Relaxed structures from a DFT study of CH3CH2CH2 adsorbed on W(110)

They can include metastable forms and reference structures, such as a clean host or a free molecule. Learned potentials proposed many of the starting structures, and made any amorphous part.

A slab (C3H7W64), relaxed in rev-vdW-DF2 with the first 32 atoms held:
74
Lattice="10.9878 0 0 -3.6626 10.3594 0 0 0 25" pbc="T T F"
W 0 0 6
W 2.747 0 6
W 5.494 0 6
W 8.241 0 6
W -0.916 2.59 6
W 1.831 2.59 6
W 4.578 2.59 6
W 7.325 2.59 6
W -1.831 5.18 6
W 0.916 5.18 6
W 3.663 5.18 6
W 6.41 5.18 6
W -2.747 7.769 6
W 0 7.769 6
W 2.747 7.769 6
W 5.494 7.769 6
W 0.916 1.295 8.243
W 3.663 1.295 8.243
W 6.41 1.295 8.243
W 9.156 1.295 8.243
W 0 3.885 8.243
W 2.747 3.885 8.243
W 5.494 3.885 8.243
W 8.241 3.885 8.243
W -0.916 6.475 8.243
W 1.831 6.475 8.243
W 4.578 6.475 8.243
W 7.325 6.475 8.243
W -1.831 9.064 8.243
W 0.916 9.064 8.243
W 3.663 9.064 8.243
W 6.41 9.064 8.243
W 10.978 0.004 10.494
W -0.916 2.601 10.481
W 1.831 2.587 10.492
W 4.576 2.591 10.489
W 7.329 2.591 10.488
W -1.831 5.181 10.486
W 0.916 5.179 10.494
W 3.664 5.181 10.492
W 6.411 5.18 10.487
W 0 7.769 10.486
W 2.736 7.766 10.481
W 5.487 7.777 10.495
W 8.233 7.775 10.488
W -0.915 10.358 10.486
W 1.832 10.355 10.489
W 4.586 10.354 10.491
W 0.928 1.302 12.646
W 6.358 1.331 12.645
W 4.575 6.46 12.646
W 7.32 6.453 12.634
W -1.811 9.076 12.633
W 3.655 1.3 12.665
W 9.136 1.295 12.683
W -0.012 3.88 12.655
W 2.741 3.889 12.663
W 5.486 3.89 12.665
W 8.236 3.862 12.661
W -0.92 6.478 12.651
W 1.832 6.487 12.655
W 0.935 9.077 12.661
W 3.659 9.084 12.684
W 6.414 9.063 12.738
C 5.179 9.931 14.425
H 7.03 8.649 14.622
H 8.82 0.672 14.724
H 4.135 9.579 14.723
C 6.224 9.204 15.268
H 0.139 0.584 15.646
H 5.758 8.356 15.793
C 7.025 10.101 16.203
H -3.144 9.544 16.68
H 10.034 0.148 16.99

A slab (C3H7W64), relaxed in rev-vdW-DF2 with the first 32 atoms held:
74
Lattice="10.9878 0 0 -3.6626 10.3594 0 0 0 25" pbc="T T F"
W 0 0 6
W 2.747 0 6
W 5.494 0 6
W 8.241 0 6
W -0.916 2.59 6
W 1.831 2.59 6
W 4.578 2.59 6
W 7.325 2.59 6
W -1.831 5.18 6
W 0.916 5.18 6
W 3.663 5.18 6
W 6.41 5.18 6
W -2.747 7.769 6
W 0 7.769 6
W 2.747 7.769 6
W 5.494 7.769 6
W 0.916 1.295 8.243
W 3.663 1.295 8.243
W 6.41 1.295 8.243
W 9.156 1.295 8.243
W 0 3.885 8.243
W 2.747 3.885 8.243
W 5.494 3.885 8.243
W 8.241 3.885 8.243
W -0.916 6.475 8.243
W 1.831 6.475 8.243
W 4.578 6.475 8.243
W 7.325 6.475 8.243
W -1.831 9.064 8.243
W 0.916 9.064 8.243
W 3.663 9.064 8.243
W 6.41 9.064 8.243
W 5.499 -0.001 10.483
W 8.243 0.001 10.493
W -0.912 2.587 10.493
W 1.831 2.592 10.49
W 4.573 2.596 10.492
W 7.327 2.593 10.484
W -1.831 5.181 10.484
W 0.926 5.175 10.496
W 3.666 5.181 10.489
W 6.412 5.179 10.49
W -2.746 7.769 10.491
W -0.002 7.769 10.486
W 2.745 7.769 10.491
W 5.492 7.767 10.497
W -3.66 10.35 10.482
W -0.917 10.357 10.492
W 3.711 1.252 12.637
W 9.151 1.298 12.643
W 5.504 3.878 12.642
W 0.953 1.291 12.686
W 6.413 1.295 12.661
W -0.041 3.929 12.662
W 8.251 3.884 12.661
W -0.916 6.485 12.661
W 1.831 6.492 12.654
W 4.577 6.469 12.654
W 7.328 6.476 12.656
W -1.824 9.077 12.664
W 0.921 9.058 12.662
W 3.666 9.059 12.662
W 6.415 9.07 12.658
W 2.731 3.872 12.752
C 1.208 3.026 14.379
H 3.333 3.87 14.647
H 1.005 1.933 14.675
H 0.269 3.559 14.748
C 2.383 3.518 15.237
H 1.564 5.49 15.636
H 2.822 2.661 15.773
C 2.041 4.662 16.184
H 2.947 5.052 16.669
H 1.346 4.316 16.964

A slab (C3H7W64), relaxed in rev-vdW-DF2 with the first 32 atoms held:
74
Lattice="10.9878 0 0 -3.6626 10.3594 0 0 0 25" pbc="T T F"
W 0 0 6
W 2.747 0 6
W 5.494 0 6
W 8.241 0 6
W -0.916 2.59 6
W 1.831 2.59 6
W 4.578 2.59 6
W 7.325 2.59 6
W -1.831 5.18 6
W 0.916 5.18 6
W 3.663 5.18 6
W 6.41 5.18 6
W -2.747 7.769 6
W 0 7.769 6
W 2.747 7.769 6
W 5.494 7.769 6
W 0.916 1.295 8.243
W 3.663 1.295 8.243
W 6.41 1.295 8.243
W 9.156 1.295 8.243
W 0 3.885 8.243
W 2.747 3.885 8.243
W 5.494 3.885 8.243
W 8.241 3.885 8.243
W -0.916 6.475 8.243
W 1.831 6.475 8.243
W 4.578 6.475 8.243
W 7.325 6.475 8.243
W -1.831 9.064 8.243
W 0.916 9.064 8.243
W 3.663 9.064 8.243
W 6.41 9.064 8.243
W 2.744 0.005 10.483
W 8.241 0.004 10.489
W 1.832 2.592 10.493
W 4.58 2.592 10.485
W 7.324 2.592 10.49
W 10.071 2.587 10.497
W -1.832 5.18 10.491
W 0.906 5.178 10.481
W 3.659 5.182 10.493
W 6.41 5.18 10.484
W -0.002 7.767 10.491
W 2.75 7.77 10.489
W 5.486 7.777 10.497
W 8.24 7.768 10.486
W -3.662 10.358 10.49
W 1.839 10.356 10.493
W 6.401 1.302 12.642
W 2.752 3.88 12.643
W 0.86 9.095 12.637
W 0.909 1.296 12.662
W 3.662 1.299 12.661
W 9.152 1.291 12.654
W 0.003 3.892 12.659
W 5.489 3.894 12.662
W 8.24 3.887 12.656
W -0.908 6.485 12.663
W 1.814 6.505 12.683
W 4.632 6.452 12.665
W 7.334 6.478 12.662
W -1.838 9.068 12.662
W 6.428 9.07 12.654
W 3.656 9.045 12.754
C 3.365 7.327 14.379
H 3.437 9.615 14.636
H 2.403 6.768 14.675
H 4.183 6.624 14.751
C 3.419 8.601 15.23
H 1.279 8.75 15.58
H 4.374 8.639 15.776
C 2.221 8.784 16.156
H 2.267 9.752 16.674
H 2.194 7.979 16.906

A slab (C3H7W64), relaxed in rev-vdW-DF2 with the first 32 atoms held:
74
Lattice="10.9878 0 0 -3.6626 10.3594 0 0 0 25" pbc="T T F"
W 0 0 6
W 2.747 0 6
W 5.494 0 6
W 8.241 0 6
W -0.916 2.59 6
W 1.831 2.59 6
W 4.578 2.59 6
W 7.325 2.59 6
W -1.831 5.18 6
W 0.916 5.18 6
W 3.663 5.18 6
W 6.41 5.18 6
W -2.747 7.769 6
W 0 7.769 6
W 2.747 7.769 6
W 5.494 7.769 6
W 0.916 1.295 8.243
W 3.663 1.295 8.243
W 6.41 1.295 8.243
W 9.156 1.295 8.243
W 0 3.885 8.243
W 2.747 3.885 8.243
W 5.494 3.885 8.243
W 8.241 3.885 8.243
W -0.916 6.475 8.243
W 1.831 6.475 8.243
W 4.578 6.475 8.243
W 7.325 6.475 8.243
W -1.831 9.064 8.243
W 0.916 9.064 8.243
W 3.663 9.064 8.243
W 6.41 9.064 8.243
W -0.001 0.001 10.491
W 8.241 0 10.487
W -0.914 2.591 10.485
W 1.837 2.586 10.494
W 4.576 2.591 10.49
W 7.324 2.596 10.491
W -1.83 5.18 10.49
W 0.918 5.178 10.486
W 3.668 5.176 10.494
W 6.419 5.183 10.481
W -2.747 7.77 10.493
W 0.001 7.768 10.49
W 2.746 7.768 10.485
W 5.493 7.77 10.491
W -0.916 10.349 10.481
W 1.826 10.358 10.491
W 0.906 1.297 12.649
W 6.459 1.26 12.646
W 0.005 3.876 12.647
W 1.841 6.473 12.647
W 4.573 6.483 12.649
W 3.68 1.303 12.691
W 9.164 1.294 12.661
W 2.745 3.886 12.693
W 5.492 3.865 12.691
W 8.223 3.874 12.659
W -0.912 6.472 12.652
W 7.325 6.464 12.655
W -1.821 9.068 12.655
W 0.92 9.085 12.659
W 3.667 9.057 12.661
W 6.415 9.06 12.657
C 3.931 3.047 14.435
H 4.01 1.913 14.65
H 5.026 3.354 14.648
H 2.118 3.231 15.616
H 3.116 4.694 15.594
C 3.158 3.594 15.663
C 3.806 3.173 16.985
H 3.837 2.077 17.076
H 4.837 3.552 17.055
H 3.24 3.57 17.84

A slab (C3H7W64), relaxed in rev-vdW-DF2 with the first 32 atoms held:
74
Lattice="10.9878 0 0 -3.6626 10.3594 0 0 0 25" pbc="T T F"
W 0 0 6
W 2.747 0 6
W 5.494 0 6
W 8.241 0 6
W -0.916 2.59 6
W 1.831 2.59 6
W 4.578 2.59 6
W 7.325 2.59 6
W -1.831 5.18 6
W 0.916 5.18 6
W 3.663 5.18 6
W 6.41 5.18 6
W -2.747 7.769 6
W 0 7.769 6
W 2.747 7.769 6
W 5.494 7.769 6
W 0.916 1.295 8.243
W 3.663 1.295 8.243
W 6.41 1.295 8.243
W 9.156 1.295 8.243
W 0 3.885 8.243
W 2.747 3.885 8.243
W 5.494 3.885 8.243
W 8.241 3.885 8.243
W -0.916 6.475 8.243
W 1.831 6.475 8.243
W 4.578 6.475 8.243
W 7.325 6.475 8.243
W -1.831 9.064 8.243
W 0.916 9.064 8.243
W 3.663 9.064 8.243
W 6.41 9.064 8.243
W 0 0.001 10.491
W 5.49 0.003 10.493
W 8.242 0.001 10.484
W 1.829 2.587 10.491
W 4.581 2.59 10.489
W 7.317 2.598 10.497
W 10.072 2.588 10.485
W -1.831 5.178 10.49
W 0.913 5.184 10.483
W 3.671 5.177 10.493
W 6.409 5.183 10.489
W 0 7.772 10.493
W 2.749 7.772 10.485
W 5.493 7.772 10.49
W 8.239 7.767 10.497
W -0.926 10.358 10.481
W 2.692 3.915 12.637
W 4.569 6.482 12.642
W 0.92 9.06 12.643
W 0.924 1.305 12.663
W 3.646 1.326 12.683
W 6.463 1.272 12.665
W 9.166 1.299 12.662
W -0.007 3.888 12.662
W 8.26 3.891 12.654
W -0.922 6.476 12.662
W 1.83 6.478 12.661
W 7.321 6.471 12.654
W -1.828 9.072 12.658
W 3.658 9.074 12.662
W 6.409 9.067 12.656
W 5.487 3.865 12.754
C 5.196 2.149 14.379
H 5.266 4.436 14.636
H 4.235 1.59 14.674
H 6.014 1.444 14.751
C 5.25 3.422 15.231
H 3.109 3.572 15.578
H 6.204 3.461 15.777
C 4.05 3.603 16.155
H 4.095 4.57 16.676
H 4.02 2.797 16.904
